Relaxed structures: Fm-3m CaF2(110) on P-43m Cu3VSe4(110)

2 cells of CaF2(110) on 1 of Cu3VSe4(110), with [001] along [001]; the film is strained by +2.2% and +2.2% in the plane and −2.0% along its normal. The learned potential PET-MAD placed the film on the substrate, for up to three pairs of terminations. DFT then relaxed up to 6 Å on each side of the interface, with the rest of the substrate held and the rest of the film rigid, and the same atoms of each slab alone.

The interface (20 Ca, 18 Cu, 40 F, 24 Se and 6 V atoms), relaxed in r2SCAN+rVV10:
108
Lattice="5.5464 0 0 0 7.8438 0 0 0 56" pbc="T T F"
Se 4.11 0.018 7.019
Cu 3.091 2.006 7.48
Cu 5.542 0.001 8.927
Se 1.463 5.954 8.877
Se 1.378 1.976 9.003
V 2.76 7.822 8.954
Cu 2.793 1.952 10.922
Cu 2.732 5.874 10.891
Se 4.127 7.818 10.862
Se 4.128 3.928 10.957
Se 1.415 2.002 12.873
Cu 0 3.922 12.873
V 2.773 3.922 12.873
Se 1.415 5.842 12.873
Cu 2.773 1.961 14.834
Se 4.131 3.922 14.794
Cu 2.773 5.883 14.834
Se 4.131 0 14.875
Cu 0 0 16.795
V 2.773 0 16.795
Se 1.415 1.92 16.795
Se 1.415 5.923 16.795
Se 4.131 0 18.715
Cu 2.773 1.961 18.756
Se 4.131 3.922 18.797
Cu 2.773 5.883 18.756
Se 1.415 2.002 20.717
Cu 0 3.922 20.717
V 2.773 3.922 20.717
Se 1.415 5.842 20.717
Se 4.131 3.922 22.637
Se 4.131 0 22.719
Cu 2.773 1.961 22.678
Cu 2.773 5.883 22.678
Cu 0 0 24.639
V 2.773 0 24.639
Se 1.415 1.92 24.639
Se 1.415 5.923 24.639
Se 4.135 0.008 26.556
Cu 2.782 1.969 26.571
Se 4.13 3.952 26.601
Cu 2.755 5.91 26.633
Se 1.405 2.015 28.514
V 2.772 3.861 28.51
Cu 0.036 3.962 28.519
Se 1.525 5.899 28.706
Se 4.092 3.52 30.346
Cu 3.194 5.661 30.326
F 4.277 6.459 31.719
F 2.27 1.325 32.007
Ca 1.073 3.193 32.056
Ca 0.807 7.42 32.13
F 5.215 1.463 32.217
F 1.716 5.355 32.179
F 5.153 3.69 33.722
Ca 3.661 1.413 33.839
Ca 3.601 5.454 33.838
F 2.409 3.383 33.885
F 2.271 7.365 33.932
F 5.045 7.309 34.007
F 5.046 1.558 35.711
Ca 0.874 3.479 35.742
F 2.234 5.406 35.744
F 2.238 1.487 35.77
F 5.017 5.393 35.786
Ca 0.883 7.374 35.802
Ca 3.65 1.5 37.639
F 2.278 3.46 37.639
F 5.022 3.461 37.638
Ca 3.65 5.421 37.639
F 2.278 7.382 37.639
F 5.022 7.382 37.638
F 2.248 1.5 39.518
F 5.052 1.499 39.519
Ca 0.877 3.461 39.519
F 2.248 5.421 39.518
F 5.052 5.421 39.519
Ca 0.877 7.382 39.519
Ca 3.65 1.5 41.399
F 2.278 3.46 41.398
F 5.022 3.461 41.398
Ca 3.65 5.421 41.399
F 2.278 7.382 41.398
F 5.022 7.382 41.398
F 2.248 1.5 43.278
F 5.052 1.499 43.278
Ca 0.877 3.461 43.278
F 2.248 5.421 43.278
F 5.052 5.421 43.278
Ca 0.877 7.382 43.278
Ca 3.651 1.5 45.128
Ca 3.651 5.422 45.128
F 2.279 3.459 45.169
F 5.025 3.459 45.169
F 2.279 7.381 45.169
F 5.025 7.381 45.169
F 2.237 1.497 47.014
F 5.058 1.497 47.013
F 2.237 5.419 47.014
F 5.058 5.419 47.013
Ca 0.876 3.458 47.124
Ca 0.876 7.38 47.124
Ca 3.649 1.496 48.746
Ca 3.649 5.417 48.746
F 2.362 3.456 48.933
F 4.939 3.458 48.929
F 2.362 7.378 48.933
F 4.939 7.38 48.929

The strained slab of Fm-3m CaF2(110) alone (20 Ca and 40 F atoms), relaxed in r2SCAN+rVV10:
60
Lattice="5.5464 0 0 0 7.8438 0 0 0 30.24" pbc="T T F"
F 2.168 1.497 6.664
F 5.128 1.497 6.663
F 2.168 5.419 6.664
F 5.128 5.419 6.663
Ca 0.875 3.458 6.827
Ca 0.875 7.38 6.827
Ca 3.648 1.497 8.46
Ca 3.648 5.419 8.46
F 2.284 3.458 8.565
F 5.012 3.458 8.565
F 2.284 7.38 8.565
F 5.012 7.38 8.565
F 2.248 1.498 10.413
F 5.048 1.498 10.413
Ca 0.875 3.459 10.449
F 2.248 5.42 10.413
F 5.048 5.42 10.413
Ca 0.875 7.381 10.449
Ca 3.648 1.499 12.3
F 2.276 3.459 12.3
F 5.019 3.46 12.3
Ca 3.648 5.421 12.3
F 2.276 7.381 12.3
F 5.019 7.382 12.3
F 2.246 1.499 14.18
F 5.049 1.498 14.18
Ca 0.875 3.46 14.18
F 2.246 5.421 14.18
F 5.049 5.42 14.18
Ca 0.875 7.382 14.18
Ca 3.648 1.499 16.06
F 2.276 3.459 16.06
F 5.019 3.46 16.059
Ca 3.648 5.421 16.06
F 2.276 7.381 16.06
F 5.019 7.382 16.059
F 2.246 1.499 17.939
F 5.049 1.498 17.94
Ca 0.875 3.46 17.94
F 2.246 5.421 17.939
F 5.049 5.42 17.94
Ca 0.875 7.382 17.94
Ca 3.648 1.5 19.79
F 2.276 3.458 19.83
F 5.023 3.458 19.831
Ca 3.648 5.421 19.79
F 2.276 7.38 19.83
F 5.023 7.38 19.831
F 2.235 1.497 21.676
F 5.056 1.496 21.674
F 2.235 5.419 21.676
F 5.056 5.418 21.674
Ca 0.874 3.457 21.786
Ca 0.874 7.379 21.786
Ca 3.647 1.495 23.408
Ca 3.647 5.417 23.408
F 2.359 3.456 23.594
F 4.936 3.457 23.59
F 2.359 7.378 23.594
F 4.936 7.379 23.59
